Relaxed point defects in BiW2S2Se2Cl2Br (P1)

Each is one defect in a periodic cell, named by the atoms that it adds and removes. Nearby atoms may have rearranged, and its site needn't be the most stable one. Unless it was free, the lattice is the bulk crystal's, which may come from another functional.

P in place of one S atom (Bi6Br6Cl12PS11Se12W12, charge +1), relaxed in r2SCAN+rVV10:
60
Lattice="0.038 11.2801 0.8373 9.8031 5.6442 -0.0888 -5.7772 -1.0702 -13.0668" pbc="T T T"
Bi 3.676 8.903 -12.748
Bi 3.704 12.649 -12.425
Cl -0.722 5.053 -11.616
Cl 2.621 6.702 -11.564
Cl -0.305 8.559 -11.366
Cl -3.868 3.114 -11.209
Cl -0.34 12.801 -10.985
Cl -3.824 6.945 -10.934
Cl 2.661 10.641 -10.945
Cl 2.655 14.542 -10.814
Cl -3.487 10.644 -10.652
Se -2.741 1.063 -8.19
S 2.156 3.873 -8.089
Se 0.528 6.705 -8.012
S 3.785 6.681 -7.985
S -1.103 3.885 -7.925
S 5.445 9.545 -7.852
Se 3.811 12.356 -7.763
S 2.176 9.511 -7.669
S -2.709 6.697 -7.621
S -1.068 9.508 -7.513
S 0.573 12.327 -7.383
S 5.445 15.151 -7.428
W 3.864 4.698 -6.594
W -0.967 1.915 -6.537
W 5.446 7.564 -6.476
W 0.603 4.709 -6.438
W -2.646 4.709 -6.253
W 2.247 7.512 -6.323
W 3.895 10.354 -6.199
W -0.991 7.525 -6.144
W 5.526 13.168 -6.069
W 0.631 10.342 -6.007
W 2.277 13.153 -5.898
W -2.631 10.271 -5.836
P 7.19 6.494 -5.298
Se 2.318 3.629 -4.904
S 0.704 6.47 -4.816
Se 3.944 6.457 -4.777
Se -0.926 3.662 -4.714
Se 5.597 9.304 -4.651
S 3.983 12.11 -4.577
Se 2.351 9.274 -4.491
Se 7.254 12.113 -4.531
Se -0.892 9.256 -4.302
Se 0.76 12.087 -4.176
Se 5.608 14.898 -4.224
Br 7.262 6.363 -2.913
Br 3.904 4.537 -1.787
Br 7.234 10.214 -1.498
Cl 0.654 2.565 -1.423
Cl 3.926 8.274 -1.44
Br 0.773 6.35 -1.255
Br 3.986 12.017 -1.147
Cl 7.281 13.793 -1.024
Br 0.605 10.209 -0.949
Bi 6.285 4.459 -0.315
Bi 6.248 7.985 -0.142
Bi 2.941 2.507 -0.02
Bi 2.989 9.947 0.502

P in place of one S atom (Bi6Br6Cl12PS11Se12W12, charge -1), relaxed in r2SCAN+rVV10:
60
Lattice="0.038 11.2801 0.8373 9.8031 5.6442 -0.0888 -5.7772 -1.0702 -13.0668" pbc="T T T"
Bi -2.695 1.374 -12.948
Bi -2.606 8.825 -12.41
Cl 2.746 6.719 -11.429
Cl -3.851 3.123 -11.218
Cl -0.674 5.002 -11.215
Cl 2.627 10.664 -11.121
Cl -3.828 6.841 -10.993
Cl -0.51 8.814 -10.903
Cl 2.826 14.517 -10.777
Cl -3.778 10.609 -10.737
Cl -0.596 12.393 -10.601
Se -2.755 1.082 -8.244
S 2.144 3.895 -8.13
Se 0.516 6.731 -8.052
S -1.116 3.913 -7.969
S 3.774 6.704 -8.027
S 5.429 9.573 -7.897
Se 3.798 12.376 -7.8
S -2.724 6.72 -7.661
S 2.167 9.535 -7.714
S -1.077 9.53 -7.553
S 5.427 15.164 -7.475
S 0.578 12.347 -7.426
W -0.974 1.937 -6.604
W 3.856 4.722 -6.639
W 0.593 4.731 -6.48
W 5.439 7.587 -6.531
W 2.238 7.535 -6.364
W -2.66 4.728 -6.295
W -1.006 7.549 -6.184
W 3.883 10.376 -6.235
W 5.513 13.186 -6.104
W 0.621 10.364 -6.047
W -2.645 10.29 -5.893
W 2.268 13.178 -5.932
P 7.194 6.512 -5.341
Se 2.312 3.659 -4.939
S 0.693 6.493 -4.858
Se -0.937 3.67 -4.763
Se 3.944 6.481 -4.819
Se 5.586 9.314 -4.691
S 3.97 12.131 -4.601
Se 7.242 12.128 -4.565
Se 2.34 9.294 -4.528
Se -0.912 9.286 -4.343
Se 5.6 14.926 -4.264
Se 0.735 12.115 -4.217
Br 7.255 6.372 -3.105
Br 3.934 4.58 -1.637
Cl 0.72 2.535 -1.462
Br 7.261 9.978 -1.526
Br 0.712 6.322 -1.372
Cl 3.962 8.112 -1.282
Cl 7.328 14.055 -1.101
Br 0.754 10.187 -1.029
Br 4.171 11.968 -1.039
Bi 6.279 4.592 -0.051
Bi 6.266 7.73 0.113
Bi 9.463 9.902 0.21
Bi 9.486 13.777 0.483

P in place of one S atom (Bi14Br14Cl28PS27Se28W28, atomic moments summing to 0.8 μB), relaxed in r2SCAN+rVV10:
140
Lattice="3.9879 -6.7062 -13.9929 9.0196 -4.5685 12.479 -3.3184 -16.9216 -1.0868" pbc="T T T"
Cl 2.569 -19.371 -13.267
Cl 2.557 -15.667 -13.012
Cl 2.543 -11.88 -12.718
Se 3.758 -21.501 -10.338
S 0.503 -21.531 -9.96
S 2.15 -18.678 -9.834
Se 0.517 -15.856 -9.754
S 3.792 -15.863 -9.715
S 5.423 -13.043 -9.593
Se 3.788 -10.222 -9.505
S 2.157 -13.055 -9.425
S 5.423 -7.419 -9.166
S 2.169 -7.417 -9.002
W 3.834 -23.518 -8.773
W 5.489 -20.682 -8.648
W 2.211 -20.682 -8.478
W 3.855 -17.849 -8.342
W 0.591 -17.862 -8.194
W 5.499 -15.035 -8.234
W 2.237 -15.041 -8.065
W 7.137 -12.221 -8.101
W 3.87 -12.227 -7.941
W 0.613 -12.228 -7.761
W 5.51 -9.411 -7.82
W 2.25 -9.41 -7.646
W 3.877 -6.597 -7.506
Se 5.561 -24.581 -7.244
P 3.923 -21.736 -7.184
W 2.266 -3.774 -7.233
S 7.205 -16.088 -6.911
Se 5.569 -18.917 -6.821
Se 2.304 -18.92 -6.653
S 0.682 -16.094 -6.573
Se -0.954 -18.938 -6.487
Se 3.955 -16.092 -6.524
Se 5.588 -13.284 -6.403
S 3.957 -10.459 -6.322
Se 7.235 -10.464 -6.283
Se 2.325 -13.289 -6.231
Se 5.594 -7.66 -5.985
Se 0.706 -10.473 -5.939
Se 2.328 -7.661 -5.812
Se 3.978 -4.834 -5.693
Br 7.006 -23.636 -3.918
Br 3.774 -21.815 -3.765
Br 10.293 -18.002 -3.672
Cl 7.045 -19.975 -3.501
Br 7.102 -16.184 -3.409
Br 3.773 -17.997 -3.348
Cl 10.328 -14.329 -3.25
Cl 0.514 -19.974 -3.172
Br 10.384 -10.542 -3.16
Br 0.581 -16.19 -3.068
Br 7.05 -12.363 -3.083
Cl 3.803 -14.333 -2.908
Br 3.859 -10.545 -2.82
Br 0.526 -12.369 -2.74
Cl 7.093 -8.695 -2.68
Br 3.795 -6.73 -2.509
Bi 9.317 -23.845 -2.275
Cl 0.564 -8.695 -2.324
Br 0.612 -4.907 -2.232
Bi 9.311 -20.086 -2
Br 0.569 -1.087 -1.908
Bi 2.791 -20.096 -1.7
Bi 6.071 -18.206 -1.692
Bi -0.444 -18.214 -1.351
Bi 6.068 -14.447 -1.41
Bi 9.356 -12.562 -1.439
Bi 9.347 -8.804 -1.164
Bi -0.453 -14.455 -1.066
Bi 2.832 -12.565 -1.096
Bi 6.117 -6.911 -0.893
Cl 8.294 -25.875 -0.782
Bi 2.83 -8.803 -0.824
Cl 8.285 -22.089 -0.487
Bi -0.411 -6.93 -0.511
Cl 5.051 -20.252 -0.22
Cl 8.344 -18.299 -0.206
Bi -0.418 -3.167 -0.233
Cl 11.628 -12.654 0.049
Cl 1.838 -18.326 0.118
Cl 5.042 -16.453 0.1
Cl 8.336 -14.595 0.053
Cl 8.322 -10.808 0.348
Cl -1.478 -16.465 0.439
Cl 1.816 -14.599 0.395
Cl 5.108 -12.656 0.386
Cl 5.111 -8.931 0.619
Cl 8.38 -6.999 0.613
Cl 1.805 -10.805 0.69
Cl 5.083 -5.17 0.912
Cl 1.865 -7.017 0.972
Cl 1.85 -3.322 1.228
S 7.901 -23.272 2.805
S 6.294 -20.45 3.096
Se 3.019 -20.437 3.061
S 7.923 -17.622 3.223
Se 6.296 -14.796 3.311
S 9.566 -14.807 3.347
S 4.666 -17.637 3.394
S 1.413 -17.625 3.57
S 7.929 -11.991 3.641
Se 9.564 -9.155 3.56
S 3.055 -14.821 3.693
S 4.672 -11.983 3.813
S 6.322 -9.167 3.934
Se 3.048 -9.144 3.899
S 1.406 -11.977 3.99
S 7.959 -6.344 4.059
S 4.694 -6.346 4.227
W 6.355 -22.442 4.465
S 3.085 -3.523 4.525
W 7.997 -19.614 4.581
W 4.742 -19.625 4.749
W 6.375 -16.803 4.876
W 8.014 -13.98 4.999
W 3.126 -16.809 5.06
W 9.639 -11.162 5.126
W 4.76 -13.981 5.167
W 6.385 -11.159 5.304
W 8.028 -8.337 5.417
W 3.125 -11.149 5.461
W 4.772 -8.334 5.585
W 6.409 -5.523 5.71
W 4.801 -2.701 6.003
Se 6.456 -20.686 6.286
Se 8.087 -17.865 6.415
S 6.462 -15.032 6.494
Se 4.836 -17.875 6.585
S 9.731 -9.391 6.742
Se 8.094 -12.226 6.833
Se 3.221 -15.047 6.874
Se 4.837 -12.224 6.998
Se 6.484 -9.4 7.124
Se 8.123 -6.586 7.248
S 6.504 -3.754 7.328
Se 4.861 -6.582 7.419
Cl 6.304 -18.907 9.91
Br 6.358 -15.119 9.997
